Relaxed surfaces of Zn6Cu2Sn7MoAs16 (P-4)

Miller indices refer to the conventional cell with roughly a = 8.2 Å, c = 11.6 Å. A slab's termination, or an adsorbate's site, needn't be the most stable one. Unless it was free, the lattice is the bulk crystal's, which may come from another functional.

A (101) slab with H added as an adsorbate (32 As, 4 Cu, 1 H, 2 Mo, 14 Sn and 12 Zn atoms, net moment 1.8 μB), relaxed in RPBE with the first 48 atoms held:
65
Lattice="8.4055 0 0 0 14.6282 0 0 0 25.9427" pbc="T T F"
Sn 6.304 1.228 5.614
Sn 6.405 8.69 5.558
Sn 4.229 12.282 5.596
Sn 4.306 4.999 6.579
Cu 8.396 5.003 6.61
Zn 2.117 8.576 6.647
Zn 2.262 1.228 6.725
As 1.97 3.701 6.748
Zn 8.337 12.186 6.741
As 0.027 7.335 6.81
As 2.103 11.034 6.816
As 6.504 3.634 6.936
As 4.336 7.565 7.042
As 6.218 11.011 6.968
As 4.316 14.616 6.98
As 0.034 0.081 7.063
Mo 0 0.069 9.495
Zn 4.203 0.079 9.488
Sn 2.103 3.727 9.468
Zn 6.31 3.749 9.475
Sn 0 7.387 9.492
Cu 4.203 7.383 9.495
Sn 2.08 11.027 9.503
Zn 6.307 11.019 9.517
As 6.372 13.508 10.225
As 4.31 2.449 10.273
As 6.156 6.132 10.259
As 4.296 9.703 10.252
As 8.32 2.378 10.358
As 2.25 6.239 10.411
As 2.033 13.606 10.365
As 8.299 9.868 10.523
Zn 0 2.475 12.941
Sn 4.203 2.484 12.934
Zn 2.096 6.167 12.919
Sn 6.303 6.166 12.943
Cu 0 9.798 12.934
Sn 4.203 9.794 12.937
Zn 2.099 13.427 12.947
Sn 6.326 13.443 12.944
As 2.005 1.195 13.709
As 1.933 8.557 13.676
As 0.106 12.089 13.687
As 6.473 8.679 13.85
As 6.401 1.318 13.884
As 0.085 4.871 13.909
As 4.096 4.975 13.871
As 4.11 12.288 13.935
Sn 1.985 1.233 16.398
Zn 4.291 4.958 16.409
Mo 8.39 4.961 16.427
Sn 2.108 8.648 16.378
Zn 6.278 8.646 16.422
Sn 0.049 12.302 16.39
Cu 4.146 12.255 16.386
Zn 6.421 1.205 16.452
As 6.442 3.737 16.928
As 6.115 11.047 16.871
As 2.038 3.875 16.963
As 4.294 7.336 17.039
As 4.267 14.601 17.042
As 8.293 7.27 17.1
As 2.227 11.111 17.415
As 8.33 0.054 17.593
H 4.097 0.07 18.562

A (101) slab with OH added as an adsorbate (32 As, 4 Cu, 1 H, 2 Mo, 1 O, 14 Sn and 12 Zn atoms, net moment 2.9 μB), relaxed in RPBE with the first 48 atoms held:
66
Lattice="8.4055 0 0 0 14.6282 0 0 0 25.9427" pbc="T T F"
As 8.4 0.032 5.836
As 2.274 11.092 6.041
As 8.333 7.253 6.348
As 4.337 7.327 6.421
As 6.47 3.736 6.51
As 2.074 3.85 6.489
As 6.16 11.042 6.556
As 4.37 14.568 6.583
Sn 2.057 1.2 7.041
Zn 6.513 1.223 6.966
Mo 0.021 4.946 7.016
Zn 4.313 4.95 7.039
Zn 6.321 8.642 7.011
Sn 0.089 12.28 7.045
Sn 2.147 8.631 7.072
Cu 4.173 12.265 7.076
As 0.085 4.871 9.533
As 4.11 12.288 9.508
As 6.401 1.318 9.559
As 4.096 4.975 9.572
As 6.473 8.679 9.593
As 2.005 1.195 9.734
As 1.933 8.557 9.767
As 0.106 12.089 9.755
Zn 0 2.475 10.502
Sn 4.203 2.484 10.509
Zn 2.096 6.167 10.523
Sn 6.303 6.166 10.5
Cu 0 9.798 10.509
Sn 4.203 9.794 10.506
Zn 2.099 13.427 10.496
Sn 6.326 13.443 10.499
As 8.299 9.868 12.919
As 2.25 6.239 13.031
As 8.32 2.378 13.085
As 2.033 13.606 13.078
As 4.31 2.449 13.169
As 6.156 6.132 13.184
As 4.296 9.703 13.19
As 6.372 13.508 13.218
Mo 0 0.069 13.948
Cu 4.203 7.383 13.948
Sn 2.08 11.027 13.94
Zn 6.307 11.019 13.926
Zn 4.203 0.079 13.955
Sn 2.103 3.727 13.975
Zn 6.31 3.749 13.968
Sn 0 7.387 13.951
As 0.01 0.143 16.415
As 4.394 7.559 16.398
As 4.333 0.174 16.477
As 6.511 3.635 16.515
As 6.378 10.927 16.465
As 0.02 7.356 16.644
As 2.038 10.974 16.648
As 1.98 3.736 16.7
Zn 2.195 1.264 16.774
Cu 8.392 5.021 16.845
Zn 2.165 8.485 16.827
Zn 8.364 12.32 16.753
Sn 4.324 5.004 16.928
Sn 4.282 12.294 17.285
Sn 6.361 1.286 17.941
Sn 6.402 8.643 18.003
O 4.403 12.207 19.318
H 3.709 12.749 19.73

A (101) slab with OH added as an adsorbate (32 As, 4 Cu, 1 H, 2 Mo, 1 O, 14 Sn and 12 Zn atoms, net moment 1.8 μB), relaxed in RPBE with the first 48 atoms held:
66
Lattice="8.4055 0 0 0 14.6282 0 0 0 25.9427" pbc="T T F"
Sn 6.304 1.228 5.614
Sn 6.405 8.69 5.558
Sn 4.229 12.282 5.596
Sn 4.306 4.999 6.579
Cu 8.396 5.003 6.61
Zn 2.117 8.576 6.647
Zn 2.262 1.228 6.725
As 1.97 3.701 6.748
Zn 8.337 12.186 6.741
As 0.027 7.335 6.81
As 2.103 11.034 6.816
As 6.504 3.634 6.936
As 4.336 7.565 7.042
As 6.218 11.011 6.968
As 4.316 14.616 6.98
As 0.034 0.081 7.063
Mo 0 0.069 9.495
Zn 4.203 0.079 9.488
Sn 2.103 3.727 9.468
Zn 6.31 3.749 9.475
Sn 0 7.387 9.492
Cu 4.203 7.383 9.495
Sn 2.08 11.027 9.503
Zn 6.307 11.019 9.517
As 6.372 13.508 10.225
As 4.31 2.449 10.273
As 6.156 6.132 10.259
As 4.296 9.703 10.252
As 8.32 2.378 10.358
As 2.25 6.239 10.411
As 2.033 13.606 10.365
As 8.299 9.868 10.523
Zn 0 2.475 12.941
Sn 4.203 2.484 12.934
Zn 2.096 6.167 12.919
Sn 6.303 6.166 12.943
Cu 0 9.798 12.934
Sn 4.203 9.794 12.937
Zn 2.099 13.427 12.947
Sn 6.326 13.443 12.944
As 2.005 1.195 13.709
As 1.933 8.557 13.676
As 0.106 12.089 13.687
As 6.473 8.679 13.85
As 6.401 1.318 13.884
As 0.085 4.871 13.909
As 4.096 4.975 13.871
As 4.11 12.288 13.935
Sn 2.002 1.219 16.401
Zn 4.289 4.953 16.41
Mo 8.395 4.955 16.429
Sn 2.119 8.644 16.377
Zn 6.288 8.643 16.423
Cu 4.147 12.223 16.375
Sn 0.057 12.306 16.39
Zn 6.476 1.227 16.45
As 6.442 3.739 16.94
As 6.133 11.046 16.877
As 2.041 3.866 16.964
As 4.304 7.333 17.037
As 8.304 7.263 17.099
As 4.33 14.548 17.052
As 2.226 11.107 17.419
As 8.35 0.046 17.612
O 4.285 0.037 18.893
H 3.813 13.881 19.224

A (101) slab with OH added as an adsorbate (32 As, 4 Cu, 1 H, 2 Mo, 1 O, 14 Sn and 12 Zn atoms, net moment 1 μB), relaxed in RPBE with the first 48 atoms held:
66
Lattice="8.4055 0 0 0 14.6282 0 0 0 25.9427" pbc="T T F"
Sn 6.304 1.228 5.614
Sn 6.405 8.69 5.558
Sn 4.229 12.282 5.596
Sn 4.306 4.999 6.579
Cu 8.396 5.003 6.61
Zn 2.117 8.576 6.647
Zn 2.262 1.228 6.725
As 1.97 3.701 6.748
Zn 8.337 12.186 6.741
As 0.027 7.335 6.81
As 2.103 11.034 6.816
As 6.504 3.634 6.936
As 4.336 7.565 7.042
As 6.218 11.011 6.968
As 4.316 14.616 6.98
As 0.034 0.081 7.063
Mo 0 0.069 9.495
Zn 4.203 0.079 9.488
Sn 2.103 3.727 9.468
Zn 6.31 3.749 9.475
Sn 0 7.387 9.492
Cu 4.203 7.383 9.495
Sn 2.08 11.027 9.503
Zn 6.307 11.019 9.517
As 6.372 13.508 10.225
As 4.31 2.449 10.273
As 6.156 6.132 10.259
As 4.296 9.703 10.252
As 8.32 2.378 10.358
As 2.25 6.239 10.411
As 2.033 13.606 10.365
As 8.299 9.868 10.523
Zn 0 2.475 12.941
Sn 4.203 2.484 12.934
Zn 2.096 6.167 12.919
Sn 6.303 6.166 12.943
Cu 0 9.798 12.934
Sn 4.203 9.794 12.937
Zn 2.099 13.427 12.947
Sn 6.326 13.443 12.944
As 2.005 1.195 13.709
As 1.933 8.557 13.676
As 0.106 12.089 13.687
As 6.473 8.679 13.85
As 6.401 1.318 13.884
As 0.085 4.871 13.909
As 4.096 4.975 13.871
As 4.11 12.288 13.935
Cu 5.478 10.576 15.279
Sn 1.908 1.414 16.378
Zn 6.784 1.463 16.359
Mo 8.379 5.024 16.428
Zn 4.334 5.218 16.389
Sn 2.28 8.478 16.354
Sn 0.037 12.301 16.394
Zn 6.092 8.373 16.525
As 4.267 12.257 16.666
O 3.776 0.815 17.022
As 6.418 3.847 17.003
As 2.046 4.012 16.985
As 8.322 7.323 17.072
As 6.276 10.903 17.511
As 2.234 10.975 17.481
As 8.383 0.063 17.645
As 4.212 7.311 17.67
H 3.807 0.899 17.991

A (101) slab (32 As, 4 Cu, 2 Mo, 14 Sn and 12 Zn atoms, net moment 2.5 μB), relaxed in RPBE with the first 48 atoms held:
64
Lattice="8.4055 0 0 0 14.6282 0 0 0 25.9427" pbc="T T F"
As 8.4 0.032 5.836
As 2.274 11.092 6.041
As 8.333 7.253 6.348
As 4.337 7.327 6.421
As 6.47 3.736 6.51
As 2.074 3.85 6.489
As 6.16 11.042 6.556
As 4.37 14.568 6.583
Sn 2.057 1.2 7.041
Zn 6.513 1.223 6.966
Mo 0.021 4.946 7.016
Zn 4.313 4.95 7.039
Zn 6.321 8.642 7.011
Sn 0.089 12.28 7.045
Sn 2.147 8.631 7.072
Cu 4.173 12.265 7.076
As 0.085 4.871 9.533
As 4.11 12.288 9.508
As 6.401 1.318 9.559
As 4.096 4.975 9.572
As 6.473 8.679 9.593
As 2.005 1.195 9.734
As 1.933 8.557 9.767
As 0.106 12.089 9.755
Zn 0 2.475 10.502
Sn 4.203 2.484 10.509
Zn 2.096 6.167 10.523
Sn 6.303 6.166 10.5
Cu 0 9.798 10.509
Sn 4.203 9.794 10.506
Zn 2.099 13.427 10.496
Sn 6.326 13.443 10.499
As 8.299 9.868 12.919
As 2.25 6.239 13.031
As 8.32 2.378 13.085
As 2.033 13.606 13.078
As 4.31 2.449 13.169
As 6.156 6.132 13.184
As 4.296 9.703 13.19
As 6.372 13.508 13.218
Mo 0 0.069 13.948
Cu 4.203 7.383 13.948
Sn 2.08 11.027 13.94
Zn 6.307 11.019 13.926
Zn 4.203 0.079 13.955
Sn 2.103 3.727 13.975
Zn 6.31 3.749 13.968
Sn 0 7.387 13.951
As 0.04 0.081 16.382
As 4.348 7.566 16.396
As 6.504 3.621 16.507
As 6.215 11.013 16.469
As 4.317 14.619 16.464
As 0.025 7.332 16.634
As 2.102 11.032 16.626
Zn 2.268 1.235 16.727
As 1.981 3.707 16.698
Zn 8.333 12.185 16.701
Cu 8.398 5 16.828
Zn 2.122 8.574 16.791
Sn 4.319 5.003 16.875
Sn 6.311 1.216 17.84
Sn 4.228 12.285 17.847
Sn 6.408 8.701 17.897
